Relaxed structures: P-3m1 SrMg2As2(0001) on Fm-3m CeO2(111)

3 cells of SrMg2As2(0001) on 4 of CeO2(111), with [01-10] along [10-1]; the film is strained by +0.6% and +0.6% in the plane and −0.3% along its normal. The learned potential PET-MAD placed the film on the substrate, for up to three pairs of terminations. DFT then relaxed up to 6 Å on each side of the interface, with the rest of the substrate held and the rest of the film rigid, and the same atoms of each slab alone.

The interface (18 As, 24 Ce, 18 Mg, 48 O and 9 Sr atoms), relaxed in r2SCAN+rVV10:
117
Lattice="7.6681 0 0 -3.8341 6.6408 0 0 0 53.76" pbc="T T F"
O 0.004 0.002 7.24
O 3.838 0.002 7.24
O -1.913 3.322 7.24
O 1.921 3.322 7.24
Ce 1.919 1.106 7.995
Ce 5.753 1.106 7.995
Ce 0.002 4.427 7.995
Ce 3.836 4.427 7.995
O 0.002 2.215 8.794
O 3.836 2.215 8.794
O -1.915 5.535 8.794
O 1.919 5.535 8.794
O 1.918 1.107 10.315
O 5.752 1.107 10.315
O 0.001 4.428 10.315
O 3.835 4.428 10.315
Ce -0.002 2.216 11.11
Ce 3.832 2.216 11.11
Ce -1.919 5.536 11.11
Ce 1.915 5.536 11.11
O 0 0 11.885
O 3.834 0 11.885
O -1.917 3.32 11.885
O 1.917 3.32 11.885
O 0 2.214 13.447
O 3.834 2.214 13.447
O -1.917 5.534 13.447
O 1.917 5.534 13.447
Ce 0 0 14.23
Ce 3.834 0 14.23
Ce -1.917 3.32 14.23
Ce 1.917 3.32 14.23
O 1.917 1.107 15.013
O 5.751 1.107 15.013
O 0 4.427 15.013
O 3.834 4.427 15.013
O 0 0 16.578
O 3.834 0 16.578
O -1.917 3.32 16.578
O 1.917 3.32 16.578
Ce 1.917 1.107 17.36
Ce 5.751 1.107 17.36
Ce 0 4.427 17.36
Ce 3.834 4.427 17.36
O 0 2.214 18.143
O 3.834 2.214 18.143
O -1.917 5.534 18.143
O 1.917 5.534 18.143
O 1.913 1.088 19.719
O 5.751 1.107 19.718
O -0.014 4.44 19.719
O 3.852 4.434 19.719
Ce 0.017 2.215 20.486
Ce 3.824 2.228 20.486
Ce -1.917 5.534 20.482
Ce 1.909 5.518 20.486
O 1.917 3.321 21.235
O 3.834 0.023 21.316
O -1.897 3.31 21.316
O 3.814 6.63 21.316
O 0.123 2.22 22.847
O 3.768 2.319 22.847
O 1.86 5.425 22.847
O -1.917 5.535 22.851
Ce -0.011 0.022 23.567
Ce 3.859 0 23.568
Ce 5.738 3.3 23.567
Ce 1.917 3.321 23.692
O 5.751 1.107 24.012
O 2.128 1.107 24.607
O -0.107 4.247 24.606
O 3.728 4.612 24.607
Mg 2.82 1.114 26.502
Mg -0.446 3.651 26.502
Mg 3.379 5.209 26.502
As 5.749 1.108 26.982
As 1.915 3.322 27.507
As -1.919 5.536 27.567
Sr 0.568 1.106 29.266
Sr 4.508 3.264 29.267
Sr 0.669 5.596 29.267
As 3.191 1.111 31.23
As -0.637 3.324 31.23
As 3.193 5.533 31.23
Mg 5.748 1.107 32.023
Mg 1.914 3.321 32.023
Mg -1.92 5.535 32.023
Mg 3.192 1.107 33.917
Mg -0.642 3.321 33.917
Mg 3.192 5.535 33.917
As 5.748 1.107 34.722
As 1.914 3.321 34.722
As -1.92 5.535 34.722
Sr 0.636 1.107 36.655
Sr 4.471 3.321 36.655
Sr 0.636 5.535 36.655
As 3.192 1.107 38.589
As -0.642 3.321 38.589
As 3.192 5.535 38.589
Mg 5.748 1.107 39.393
Mg 1.914 3.321 39.393
Mg -1.92 5.535 39.393
Mg 3.192 1.107 41.287
Mg -0.642 3.321 41.287
Mg 3.192 5.535 41.287
As 5.748 1.107 42.091
As 1.914 3.321 42.091
As -1.92 5.535 42.091
Sr 0.637 1.111 44.003
Sr 4.471 3.324 44.003
Sr 0.637 5.538 44.003
As 3.187 1.108 46.008
As -0.647 3.321 46.008
As 3.187 5.535 46.008
Mg 5.742 1.108 46.581
Mg 1.908 3.322 46.581
Mg -1.926 5.535 46.581

The strained slab of P-3m1 SrMg2As2(0001) alone (18 As, 18 Mg and 9 Sr atoms), relaxed in r2SCAN+rVV10:
45
Lattice="7.6681 0 0 -3.8341 6.6408 0 0 0 33.6" pbc="T T F"
Mg 3.193 1.115 6.875
Mg -0.643 3.328 6.875
Mg 3.192 5.541 6.875
As 5.749 1.111 7.455
As 1.914 3.325 7.455
As -1.919 5.54 7.455
Sr 0.638 1.111 9.451
Sr 4.471 3.325 9.452
Sr 0.637 5.538 9.452
As 3.193 1.112 11.36
As -0.641 3.326 11.36
As 3.193 5.539 11.36
Mg 5.749 1.113 12.168
Mg 1.915 3.326 12.168
Mg -1.919 5.54 12.168
Mg 3.193 1.113 14.062
Mg -0.641 3.326 14.062
Mg 3.193 5.54 14.062
As 5.749 1.113 14.866
As 1.915 3.326 14.866
As -1.919 5.54 14.866
Sr 0.637 1.113 16.799
Sr 4.471 3.326 16.799
Sr 0.637 5.54 16.799
As 3.193 1.113 18.733
As -0.641 3.326 18.733
As 3.193 5.54 18.733
Mg 5.749 1.113 19.538
Mg 1.915 3.326 19.538
Mg -1.919 5.54 19.538
Mg 3.193 1.113 21.431
Mg -0.641 3.326 21.431
Mg 3.193 5.54 21.431
As 5.749 1.113 22.236
As 1.915 3.326 22.236
As -1.919 5.54 22.236
Sr 0.637 1.116 24.148
Sr 4.471 3.329 24.148
Sr 0.637 5.543 24.148
As 3.188 1.113 26.153
As -0.646 3.327 26.153
As 3.188 5.54 26.153
Mg 5.743 1.114 26.725
Mg 1.909 3.327 26.725
Mg -1.925 5.541 26.725
